Relaxed structures: Cu(111) on In2O3(0001) (corundum structure)

The metal film is strained to fit the substrate, and the learned potential PET-MAD placed it. DFT then relaxed the substrate's upper half and the film's two nearest planes, with the rest of the film rigid.

The interface (52 Cu, 24 In and 36 O atoms), relaxed in r2SCAN+rVV10:
112
Lattice="8.2459 4.7608 0 0 9.5216 0 0 0 26.8785" pbc="T T F"
In 2.747 1.589 5.5
In 5.496 6.35 5.5
In 8.244 11.11 5.5
O 0.769 1.693 5.641
O 3.828 3.248 5.644
O 0.897 4.583 5.643
O 6.395 4.583 5.643
O 3.518 6.454 5.641
O 1.079 8.009 5.644
O 6.577 8.009 5.644
O 3.646 9.344 5.643
O 6.266 11.215 5.641
In -0.001 0.001 6.588
In 2.748 4.762 6.588
In 5.497 9.523 6.588
In 0 3.174 7.047
In 5.497 3.174 7.047
In 2.749 7.935 7.047
O 1.918 3.316 8.079
O 4.413 4.763 8.082
O 1.915 6.201 8.082
O 7.412 6.201 8.082
O 4.667 8.077 8.079
O 1.664 9.524 8.082
O 7.161 9.524 8.082
O 4.664 10.962 8.082
O 7.415 12.838 8.079
In 2.749 1.587 8.978
In 0 6.348 8.978
In 5.497 6.348 8.978
In 2.746 4.761 9.617
In 8.24 4.763 9.619
In 5.504 9.521 9.616
O 3.59 3.029 10.53
O 6.313 4.907 10.518
O 3.818 6.341 10.545
O 0.831 7.807 10.533
O 6.575 11.121 10.523
O 1.089 1.566 10.565
O 0.85 4.905 10.562
O 6.309 7.797 10.564
O 3.603 9.665 10.552
In 2.747 7.942 11.543
In 5.497 3.185 11.551
In 8.244 7.921 11.554
In 5.483 6.301 12.005
In 2.801 11.133 12.006
In 8.2 11.14 12
O 1.672 3.051 13.007
O 4.667 4.627 12.995
O 7.304 6.536 12.992
O 1.763 6.651 12.992
O 7.514 9.416 12.961
O 4.658 11.286 13
O 7.152 12.696 12.958
O 4.355 7.726 13.054
O 2.146 9.45 13.055
In 2.645 4.834 13.325
In 5.497 9.43 13.338
In 0.102 9.557 13.382
Cu 4.499 4.5 15.231
Cu 3.827 7.111 15.165
Cu 2.963 9.581 15.198
Cu 4.909 11.412 15.198
Cu 2.38 2.736 15.279
Cu 6.424 6.303 15.275
Cu 1.216 7.671 15.308
Cu 8.159 8.176 15.287
Cu 6.915 13.121 15.285
Cu 7.47 10.615 15.361
Cu 1.754 5.23 15.619
Cu 0.601 0.895 15.653
Cu 5.674 8.796 15.691
Cu 4.805 5.981 17.224
Cu 3.47 11.046 17.223
Cu 5.405 3.352 17.252
Cu 2.995 4.092 17.311
Cu 7.245 5.11 17.329
Cu 2.321 6.717 17.339
Cu 4.057 8.509 17.334
Cu 1.64 9.173 17.35
Cu 7.986 12.127 17.295
Cu 1.037 2.392 17.369
Cu 0.25 4.826 17.374
Cu 6.778 7.651 17.372
Cu 6.001 10.439 17.35
Cu 3.942 3.005 19.3
Cu 1.405 3.738 19.3
Cu 5.845 4.836 19.3
Cu 3.308 5.569 19.3
Cu 0.771 6.301 19.3
Cu 7.748 6.667 19.3
Cu 5.211 7.4 19.3
Cu 2.674 8.132 19.3
Cu 0.136 8.865 19.3
Cu 7.114 9.231 19.3
Cu 4.577 9.963 19.3
Cu 2.039 10.696 19.3
Cu 6.479 11.794 19.3
Cu 0.559 0.808 21.356
Cu 2.462 2.639 21.356
Cu 4.365 4.47 21.356
Cu 1.828 5.202 21.356
Cu 6.268 6.301 21.356
Cu 3.731 7.033 21.356
Cu 1.194 7.766 21.356
Cu 8.171 8.132 21.356
Cu 5.634 8.865 21.356
Cu 3.097 9.597 21.356
Cu 7.537 10.696 21.356
Cu 4.999 11.428 21.356
Cu 6.902 13.259 21.356

The substrate's slab alone (24 In and 36 O atoms), relaxed in r2SCAN+rVV10:
60
Lattice="8.2459 4.7608 0 0 9.5216 0 0 0 26.8785" pbc="T T F"
In 2.747 1.589 5.5
In 5.496 6.35 5.5
In 8.244 11.11 5.5
O 0.769 1.693 5.641
O 3.828 3.248 5.644
O 0.897 4.583 5.643
O 6.395 4.583 5.643
O 3.518 6.454 5.641
O 1.079 8.009 5.644
O 6.577 8.009 5.644
O 3.646 9.344 5.643
O 6.266 11.215 5.641
In -0.001 0.001 6.588
In 2.748 4.762 6.588
In 5.497 9.523 6.588
In 0 3.174 7.047
In 5.497 3.174 7.047
In 2.749 7.935 7.047
O 1.918 3.316 8.079
O 4.413 4.763 8.082
O 1.915 6.201 8.082
O 7.412 6.201 8.082
O 4.667 8.077 8.079
O 1.664 9.524 8.082
O 7.161 9.524 8.082
O 4.664 10.962 8.082
O 7.415 12.838 8.079
In 2.749 1.587 8.978
In 0 6.348 8.978
In 5.497 6.348 8.978
In -0.001 -0.001 9.599
In 2.748 4.76 9.599
In 5.497 9.521 9.599
O 1.077 1.575 10.532
O 3.573 3.038 10.533
O 0.844 4.904 10.532
O 6.341 4.904 10.532
O 3.825 6.336 10.532
O 0.824 7.799 10.533
O 6.322 7.799 10.533
O 3.593 9.665 10.532
O 6.574 11.097 10.532
In 2.747 7.932 11.558
In 8.244 7.932 11.558
In 5.496 12.693 11.558
In 5.495 6.345 12.024
In 2.747 11.106 12.024
In 8.244 11.106 12.024
O 1.664 3.098 12.954
O 4.726 4.651 12.953
O 1.85 6.526 12.953
O 7.347 6.526 12.953
O 4.413 7.858 12.954
O 1.977 9.412 12.953
O 7.474 9.412 12.953
O 4.599 11.287 12.953
O 7.161 12.619 12.954
In 2.747 4.758 13.069
In 5.495 9.519 13.069
In 8.244 14.28 13.069

The strained film alone (52 Cu atoms), relaxed in r2SCAN+rVV10:
52
Lattice="8.2459 4.7608 0 0 9.5216 0 0 0 26.8785" pbc="T T F"
Cu 0.565 0.842 15.518
Cu 2.468 2.673 15.518
Cu 4.371 4.504 15.518
Cu 1.833 5.237 15.518
Cu 6.274 6.336 15.518
Cu 3.736 7.068 15.518
Cu 1.199 7.8 15.518
Cu 8.176 8.167 15.518
Cu 5.639 8.899 15.518
Cu 3.102 9.631 15.518
Cu 7.542 10.73 15.518
Cu 5.005 11.463 15.518
Cu 6.908 13.294 15.518
Cu 0.987 2.307 17.478
Cu 5.427 3.405 17.478
Cu 2.89 4.138 17.478
Cu 0.353 4.87 17.478
Cu 7.33 5.236 17.478
Cu 4.793 5.969 17.478
Cu 2.256 6.701 17.478
Cu 6.696 7.8 17.478
Cu 4.159 8.532 17.478
Cu 1.621 9.265 17.478
Cu 6.061 10.363 17.478
Cu 3.524 11.096 17.478
Cu 7.964 12.194 17.478
Cu 2.043 1.208 19.463
Cu 3.946 3.039 19.463
Cu 1.409 3.772 19.463
Cu 5.849 4.87 19.463
Cu 3.312 5.603 19.463
Cu 0.775 6.335 19.463
Cu 7.752 6.701 19.463
Cu 5.215 7.434 19.463
Cu 2.678 8.166 19.463
Cu 0.14 8.899 19.463
Cu 7.118 9.265 19.463
Cu 4.58 9.997 19.463
Cu 6.483 11.828 19.463
Cu 0.563 0.842 21.519
Cu 2.466 2.673 21.519
Cu 4.369 4.504 21.519
Cu 1.832 5.237 21.519
Cu 6.272 6.335 21.519
Cu 3.735 7.068 21.519
Cu 1.198 7.8 21.519
Cu 8.175 8.166 21.519
Cu 5.638 8.899 21.519
Cu 3.1 9.631 21.519
Cu 7.541 10.73 21.519
Cu 5.003 11.462 21.519
Cu 6.906 13.293 21.519
